Relaxed structures: P42/mnm SnO2(100) on P-3m1 HfS2(0001)

6 cells of SnO2(100) on 8 of HfS2(0001), with [001] along [1-100]; the film is strained by +1.8% and −1.9% in the plane and −0.2% along its normal. The learned potential PET-MAD placed the film on the substrate, for up to three pairs of terminations. DFT then relaxed up to 6 Å on each side of the interface, with the rest of the substrate held and the rest of the film rigid, and the same atoms of each slab alone.

The interface (32 Hf, 96 O, 64 S and 48 Sn atoms), relaxed in r2SCAN+rVV10:
240
Lattice="0 6.287 0 -14.5193 0 0 0 0 56" pbc="T T F"
S -12.706 1.04 7.078
S -9.076 1.04 7.078
S -5.446 1.04 7.078
S -1.817 1.04 7.078
S -10.891 4.183 7.078
S -7.261 4.183 7.078
S -3.632 4.183 7.078
S -0.002 4.183 7.078
Hf -12.71 3.13 8.513
Hf -9.08 3.13 8.513
Hf -5.45 3.13 8.513
Hf -1.82 3.13 8.513
Hf -10.895 6.273 8.513
Hf -7.265 6.273 8.513
Hf -3.635 6.273 8.513
Hf -0.005 6.273 8.513
S -10.893 2.088 9.948
S -7.263 2.088 9.948
S -3.633 2.088 9.948
S -0.003 2.088 9.948
S -12.708 5.232 9.948
S -9.078 5.232 9.948
S -5.448 5.232 9.948
S -1.818 5.232 9.948
S -12.704 1.048 12.959
S -9.075 1.048 12.959
S -5.445 1.048 12.959
S -1.815 1.048 12.959
S -10.89 4.191 12.959
S -7.26 4.191 12.959
S -3.63 4.191 12.959
S 0 4.191 12.959
Hf -10.89 0 14.395
Hf -7.26 0 14.395
Hf -3.63 0 14.395
Hf 0 0 14.395
Hf -12.704 3.143 14.395
Hf -9.075 3.143 14.395
Hf -5.445 3.143 14.395
Hf -1.815 3.143 14.395
S -10.89 2.096 15.831
S -7.26 2.096 15.831
S -3.63 2.096 15.831
S 0 2.096 15.831
S -12.704 5.239 15.831
S -9.075 5.239 15.831
S -5.445 5.239 15.831
S -1.815 5.239 15.831
S -12.704 1.048 18.844
S -9.075 1.048 18.844
S -5.445 1.048 18.844
S -1.815 1.048 18.844
S -10.89 4.191 18.844
S -7.26 4.191 18.844
S -3.63 4.191 18.844
S 0 4.191 18.844
Hf -10.89 0 20.28
Hf -7.26 0 20.28
Hf -3.63 0 20.28
Hf 0 0 20.28
Hf -12.704 3.143 20.28
Hf -9.075 3.143 20.28
Hf -5.445 3.143 20.28
Hf -1.815 3.143 20.28
S -10.89 2.096 21.716
S -7.26 2.096 21.716
S -3.63 2.096 21.716
S 0 2.096 21.716
S -12.704 5.239 21.716
S -9.075 5.239 21.716
S -5.445 5.239 21.716
S -1.815 5.239 21.716
S -12.715 1.082 24.725
S -9.077 1.096 24.725
S -5.45 1.079 24.729
S -1.821 1.066 24.729
S -10.894 4.212 24.729
S -7.269 4.215 24.73
S -3.637 4.235 24.722
S -0.003 4.235 24.726
Hf -10.892 0.032 26.147
Hf -1.819 3.172 26.145
Hf -7.266 0.027 26.158
Hf -3.64 0.03 26.177
Hf -0.006 0.035 26.179
Hf -12.713 3.171 26.167
Hf -9.084 3.176 26.186
Hf -5.448 3.178 26.163
S -10.903 2.121 27.626
S -7.255 2.124 27.618
S -3.628 2.136 27.573
S -0.017 2.134 27.591
S -12.695 5.274 27.592
S -9.086 5.282 27.575
S -5.46 5.27 27.612
S -1.821 5.264 27.628
O -13.645 0.588 30.185
O -8.808 0.582 30.186
O -3.969 0.581 30.188
O -13.652 3.723 30.189
O -8.807 3.729 30.186
O -3.965 3.73 30.184
Sn -13.013 2.156 31.225
Sn -8.173 2.155 31.216
Sn -3.338 2.156 31.221
Sn -13.017 5.299 31.216
Sn -8.175 5.299 31.225
Sn -3.331 5.299 31.221
O -11.892 0.583 32.071
O -7.051 0.584 32.07
O -2.211 0.586 32.07
O -11.89 3.73 32.069
O -7.051 3.728 32.07
O -2.212 3.726 32.072
O -14.395 2.156 32.711
O -9.556 2.156 32.706
O -4.718 2.156 32.707
O -14.397 5.3 32.706
O -9.556 5.3 32.71
O -4.715 5.3 32.709
Sn -10.534 0.585 33.604
Sn -5.694 0.584 33.604
Sn -0.854 0.585 33.605
Sn -10.533 3.728 33.604
Sn -5.694 3.729 33.605
Sn -0.854 3.728 33.605
O -11.477 2.157 34.53
O -6.635 2.157 34.531
O -1.796 2.157 34.531
O -11.475 5.3 34.531
O -6.636 5.3 34.531
O -1.796 5.3 34.531
O -13.886 0.584 35.034
O -9.046 0.585 35.034
O -4.206 0.585 35.034
O -13.886 3.728 35.034
O -9.046 3.728 35.034
O -4.207 3.728 35.034
Sn -12.961 2.156 35.97
Sn -8.121 2.156 35.97
Sn -3.281 2.156 35.97
Sn -12.961 5.299 35.97
Sn -8.121 5.299 35.97
Sn -3.281 5.299 35.97
O -12.057 0.588 36.933
O -7.217 0.588 36.933
O -2.377 0.588 36.933
O -12.057 3.732 36.933
O -7.217 3.732 36.933
O -2.377 3.732 36.933
O -14.476 2.16 37.38
O -9.636 2.16 37.38
O -4.796 2.16 37.38
O -14.476 5.304 37.38
O -9.636 5.304 37.38
O -4.796 5.304 37.38
Sn -10.54 0.584 38.342
Sn -5.7 0.584 38.342
Sn -0.861 0.584 38.342
Sn -10.54 3.728 38.342
Sn -5.7 3.728 38.342
Sn -0.861 3.728 38.342
O -11.446 2.152 39.303
O -6.606 2.152 39.303
O -1.767 2.152 39.303
O -11.446 5.295 39.303
O -6.606 5.295 39.303
O -1.767 5.295 39.303
O -13.865 0.58 39.752
O -9.026 0.58 39.752
O -4.186 0.58 39.752
O -13.865 3.724 39.752
O -9.026 3.724 39.752
O -4.186 3.724 39.752
Sn -12.961 2.156 40.713
Sn -8.121 2.156 40.713
Sn -3.281 2.156 40.713
Sn -12.961 5.299 40.713
Sn -8.121 5.299 40.713
Sn -3.281 5.299 40.713
O -12.057 0.588 41.676
O -7.217 0.588 41.676
O -2.377 0.588 41.676
O -12.057 3.732 41.676
O -7.217 3.732 41.676
O -2.377 3.732 41.676
O -14.476 2.16 42.123
O -9.636 2.16 42.123
O -4.796 2.16 42.123
O -14.476 5.304 42.123
O -9.636 5.304 42.123
O -4.796 5.304 42.123
Sn -10.54 0.584 43.085
Sn -5.7 0.584 43.085
Sn -0.861 0.584 43.085
Sn -10.54 3.728 43.085
Sn -5.7 3.728 43.085
Sn -0.861 3.728 43.085
O -11.457 2.156 44.028
O -6.617 2.156 44.028
O -1.777 2.156 44.028
O -11.457 5.299 44.028
O -6.617 5.299 44.028
O -1.777 5.299 44.028
O -13.884 0.584 44.516
O -9.044 0.584 44.516
O -4.205 0.584 44.516
O -13.884 3.728 44.516
O -9.044 3.728 44.516
O -4.205 3.728 44.516
Sn -12.953 2.156 45.453
Sn -8.113 2.156 45.453
Sn -3.273 2.156 45.453
Sn -12.953 5.299 45.453
Sn -8.113 5.299 45.453
Sn -3.273 5.299 45.453
O -11.988 0.585 46.363
O -7.149 0.585 46.363
O -2.309 0.585 46.363
O -11.988 3.728 46.363
O -7.149 3.728 46.363
O -2.309 3.728 46.363
O -14.329 2.156 46.967
O -9.489 2.156 46.967
O -4.65 2.156 46.967
O -14.329 5.3 46.967
O -9.489 5.3 46.967
O -4.65 5.3 46.967
Sn -10.59 0.585 47.845
Sn -5.75 0.585 47.845
Sn -0.911 0.585 47.845
Sn -10.59 3.728 47.845
Sn -5.75 3.728 47.845
Sn -0.911 3.728 47.845
O -11.179 2.156 48.902
O -6.34 2.156 48.902
O -1.5 2.156 48.902
O -11.179 5.3 48.902
O -6.34 5.3 48.902
O -1.5 5.3 48.902

The strained slab of P42/mnm SnO2(100) alone (96 O and 48 Sn atoms), relaxed in r2SCAN+rVV10:
144
Lattice="0 6.287 0 -14.5193 0 0 0 0 32" pbc="T T F"
O -13.621 0.589 6.635
O -8.781 0.589 6.635
O -3.941 0.589 6.635
O -13.621 3.733 6.635
O -8.782 3.733 6.635
O -3.941 3.733 6.635
Sn -13.024 2.161 7.689
Sn -8.184 2.161 7.689
Sn -3.344 2.161 7.689
Sn -13.024 5.304 7.689
Sn -8.184 5.304 7.689
Sn -3.344 5.305 7.689
O -11.913 0.589 8.559
O -7.073 0.589 8.559
O -2.233 0.589 8.559
O -11.912 3.732 8.559
O -7.073 3.733 8.559
O -2.233 3.733 8.559
O -14.414 2.161 9.169
O -9.575 2.161 9.169
O -4.735 2.161 9.169
O -14.414 5.305 9.169
O -9.574 5.304 9.169
O -4.735 5.305 9.169
Sn -10.544 0.589 10.078
Sn -5.704 0.589 10.078
Sn -0.864 0.589 10.078
Sn -10.544 3.733 10.078
Sn -5.704 3.733 10.078
Sn -0.864 3.733 10.078
O -11.477 2.161 11.012
O -6.637 2.161 11.013
O -1.797 2.161 11.013
O -11.477 5.304 11.013
O -6.637 5.305 11.012
O -1.797 5.305 11.013
O -13.89 0.589 11.502
O -9.05 0.589 11.502
O -4.211 0.589 11.502
O -13.89 3.732 11.502
O -9.05 3.732 11.502
O -4.211 3.732 11.502
Sn -12.969 2.16 12.443
Sn -8.129 2.16 12.443
Sn -3.289 2.16 12.443
Sn -12.969 5.304 12.443
Sn -8.129 5.304 12.443
Sn -3.289 5.304 12.443
O -12.065 0.593 13.406
O -7.225 0.593 13.406
O -2.385 0.593 13.406
O -12.065 3.736 13.406
O -7.225 3.736 13.406
O -2.385 3.736 13.406
O -14.484 2.164 13.853
O -9.645 2.164 13.853
O -4.805 2.164 13.853
O -14.484 5.308 13.853
O -9.645 5.308 13.853
O -4.805 5.308 13.853
Sn -10.549 0.588 14.814
Sn -5.709 0.588 14.814
Sn -0.869 0.588 14.814
Sn -10.549 3.732 14.814
Sn -5.709 3.732 14.814
Sn -0.869 3.732 14.814
O -11.454 2.156 15.776
O -6.615 2.156 15.776
O -1.775 2.156 15.776
O -11.454 5.3 15.776
O -6.615 5.3 15.776
O -1.775 5.3 15.776
O -13.874 0.584 16.225
O -9.034 0.584 16.225
O -4.194 0.584 16.225
O -13.874 3.728 16.225
O -9.034 3.728 16.225
O -4.194 3.728 16.225
Sn -12.969 2.16 17.185
Sn -8.129 2.16 17.185
Sn -3.289 2.16 17.185
Sn -12.969 5.304 17.185
Sn -8.129 5.304 17.185
Sn -3.289 5.304 17.185
O -12.065 0.593 18.148
O -7.225 0.593 18.148
O -2.385 0.593 18.148
O -12.065 3.736 18.148
O -7.225 3.736 18.148
O -2.385 3.736 18.148
O -14.484 2.164 18.595
O -9.645 2.164 18.595
O -4.805 2.164 18.595
O -14.484 5.308 18.595
O -9.645 5.308 18.595
O -4.805 5.308 18.595
Sn -10.549 0.588 19.557
Sn -5.709 0.588 19.557
Sn -0.869 0.588 19.557
Sn -10.549 3.732 19.557
Sn -5.709 3.732 19.557
Sn -0.869 3.732 19.557
O -11.465 2.16 20.5
O -6.625 2.16 20.5
O -1.785 2.16 20.5
O -11.465 5.304 20.5
O -6.625 5.304 20.5
O -1.785 5.304 20.5
O -13.893 0.589 20.988
O -9.053 0.589 20.988
O -4.213 0.589 20.988
O -13.893 3.732 20.988
O -9.053 3.732 20.988
O -4.213 3.732 20.988
Sn -12.961 2.16 21.925
Sn -8.121 2.16 21.925
Sn -3.282 2.16 21.925
Sn -12.961 5.304 21.925
Sn -8.121 5.304 21.925
Sn -3.282 5.304 21.925
O -11.996 0.589 22.836
O -7.157 0.589 22.836
O -2.317 0.589 22.836
O -11.996 3.733 22.836
O -7.157 3.733 22.836
O -2.317 3.733 22.836
O -14.337 2.161 23.44
O -9.498 2.161 23.44
O -4.658 2.161 23.44
O -14.337 5.304 23.44
O -9.498 5.304 23.44
O -4.658 5.304 23.44
Sn -10.598 0.589 24.317
Sn -5.759 0.589 24.317
Sn -0.919 0.589 24.317
Sn -10.598 3.733 24.317
Sn -5.759 3.733 24.317
Sn -0.919 3.733 24.317
O -11.188 2.161 25.374
O -6.348 2.161 25.374
O -1.508 2.161 25.374
O -11.188 5.304 25.374
O -6.348 5.304 25.374
O -1.508 5.304 25.374
